Relaxed structures: Cr4CoGaS8

In Cr4CoGaS8, one S atom in 32 (next to 1 Co and 3 Cr) was replaced by P or Bi. All runs used one cell of 56 atoms, in which the atoms and the lattice relaxed.

Cr4CoGaS8 (F-43m), spin-polarized, relaxed in r2SCAN:
{"group": "F-43m", "cell": {"a": 9.936}, "sites": [["Co", "4a", 0, 0, 0], ["Cr", "16e", 0.1282, 0.1282, 0.3718], ["Ga", "4d", 0.25, 0.25, 0.75], ["S", "16e", 0.1161, 0.1161, 0.6161], ["S", "16e", 0.1322, 0.1322, 0.1322]]}

Cr4CoGaS8 (F-43m), spin-polarized, relaxed in PBEsol:
{"group": "F-43m", "cell": {"a": 9.738}, "sites": [["Co", "4a", 0, 0, 0], ["Cr", "16e", 0.1293, 0.1293, 0.3707], ["Ga", "4d", 0.25, 0.25, 0.75], ["S", "16e", 0.1145, 0.1145, 0.6145], ["S", "16e", 0.1295, 0.1295, 0.1295]]}

P substituting for S (next to 1 Co and 3 Cr) in Cr4CoGaS8 (F-43m), 1 in 32, spin-polarized, relaxed in r2SCAN:
{"group": "R3m", "cell": {"a": 14.072, "c": 17.31}, "sites": [["Co", "3a", 0, 0, 0.4984], ["Co", "9b", 0.1679, 0.3358, 0.8306], ["Cr", "3a", 0, 0, 0.1302], ["Cr", "9b", 0.0814, 0.1627, 0.2923], ["Cr", "9b", 0.1673, 0.3347, 0.462], ["Cr", "9b", 0.1709, 0.0854, 0.9573], ["Cr", "18c", 0.004, 0.2526, 0.6234], ["Ga", "3a", 0, 0, 0.7505], ["Ga", "9b", 0.167, 0.3341, 0.0832], ["P", "3a", 0, 0, 0.369], ["S", "3a", 0, 0, 0.8837], ["S", "9b", 0.0006, 0.5003, 0.3654], ["S", "9b", 0.0776, 0.1551, 0.0396], ["S", "9b", 0.0886, 0.1771, 0.5444], ["S", "9b", 0.1562, 0.0781, 0.213], ["S", "9b", 0.1679, 0.3358, 0.2156], ["S", "9b", 0.178, 0.089, 0.7055], ["S", "18c", 0.012, 0.2569, 0.3725], ["S", "18c", 0.0882, 0.4128, 0.5445]]}

P substituting for S (next to 1 Co and 3 Cr) in Cr4CoGaS8 (F-43m), 1 in 32, spin-polarized, relaxed in PBEsol (doubtful):
{"group": "R3m", "cell": {"a": 13.639, "c": 16.833}, "sites": [["Co", "3a", 0, 0, 0.5049], ["Co", "9b", 0.0001, 0.5, 0.4993], ["Cr", "3a", 0, 0, 0.1327], ["Cr", "9b", 0.0742, 0.1485, 0.2888], ["Cr", "9b", 0.1671, 0.3341, 0.463], ["Cr", "9b", 0.1766, 0.0883, 0.9568], ["Cr", "18c", 0.0091, 0.2558, 0.6227], ["Ga", "3a", 0, 0, 0.7513], ["Ga", "9b", 0.167, 0.3339, 0.0851], ["P", "3a", 0, 0, 0.3791], ["S", "3a", 0, 0, 0.887], ["S", "9b", 0.0033, 0.5016, 0.8877], ["S", "9b", 0.0761, 0.1521, 0.0385], ["S", "9b", 0.0863, 0.1726, 0.5411], ["S", "9b", 0.1648, 0.0824, 0.2088], ["S", "9b", 0.1667, 0.3334, 0.7064], ["S", "9b", 0.1808, 0.0904, 0.7036], ["S", "18c", 0.0142, 0.2546, 0.3701], ["S", "18c", 0.0851, 0.4147, 0.5418]]}

Bi substituting for S (next to 1 Co and 3 Cr) in Cr4CoGaS8 (F-43m), 1 in 32, spin-polarized, relaxed in r2SCAN:
{"group": "R3m", "cell": {"a": 14.165, "c": 17.316}, "sites": [["Bi", "3a", 0, 0, 0.3812], ["Co", "3a", 0, 0, 0.5249], ["Co", "9b", 0.0032, 0.5016, 0.5017], ["Cr", "3a", 0, 0, 0.1272], ["Cr", "9b", 0.0005, 0.5002, 0.1277], ["Cr", "9b", 0.0858, 0.1716, 0.2837], ["Cr", "9b", 0.1719, 0.0859, 0.9572], ["Cr", "18c", 0.0055, 0.2531, 0.6248], ["Ga", "3a", 0, 0, 0.751], ["Ga", "9b", 0.1676, 0.3352, 0.0808], ["S", "3a", 0, 0, 0.8838], ["S", "9b", 0.078, 0.1561, 0.0376], ["S", "9b", 0.0898, 0.1795, 0.5473], ["S", "9b", 0.1565, 0.0782, 0.2088], ["S", "9b", 0.1673, 0.3347, 0.7021], ["S", "9b", 0.1718, 0.3436, 0.2128], ["S", "9b", 0.1779, 0.089, 0.706], ["S", "18c", 0.0125, 0.2571, 0.3703], ["S", "18c", 0.0887, 0.4096, 0.5441]]}

Bi substituting for S (next to 1 Co and 3 Cr) in Cr4CoGaS8 (F-43m), 1 in 32, spin-polarized, relaxed in PBEsol:
{"group": "R3m", "cell": {"a": 13.782, "c": 17.014}, "sites": [["Bi", "3a", 0, 0, 0.3923], ["Co", "3a", 0, 0, 0.5345], ["Co", "9b", 0.0039, 0.502, 0.4981], ["Cr", "3a", 0, 0, 0.1331], ["Cr", "9b", 0.0014, 0.5007, 0.1281], ["Cr", "9b", 0.077, 0.154, 0.2779], ["Cr", "9b", 0.1707, 0.0853, 0.9573], ["Cr", "18c", 0.0033, 0.2546, 0.6246], ["Ga", "3a", 0, 0, 0.7497], ["Ga", "9b", 0.1668, 0.3336, 0.0821], ["S", "3a", 0, 0, 0.8849], ["S", "9b", 0.001, 0.5005, 0.884], ["S", "9b", 0.0757, 0.1514, 0.0395], ["S", "9b", 0.0894, 0.1787, 0.5487], ["S", "9b", 0.1669, 0.0835, 0.2048], ["S", "9b", 0.1671, 0.3342, 0.7026], ["S", "9b", 0.1823, 0.0911, 0.7052], ["S", "18c", 0.0136, 0.2502, 0.3691], ["S", "18c", 0.0875, 0.4132, 0.543]]}
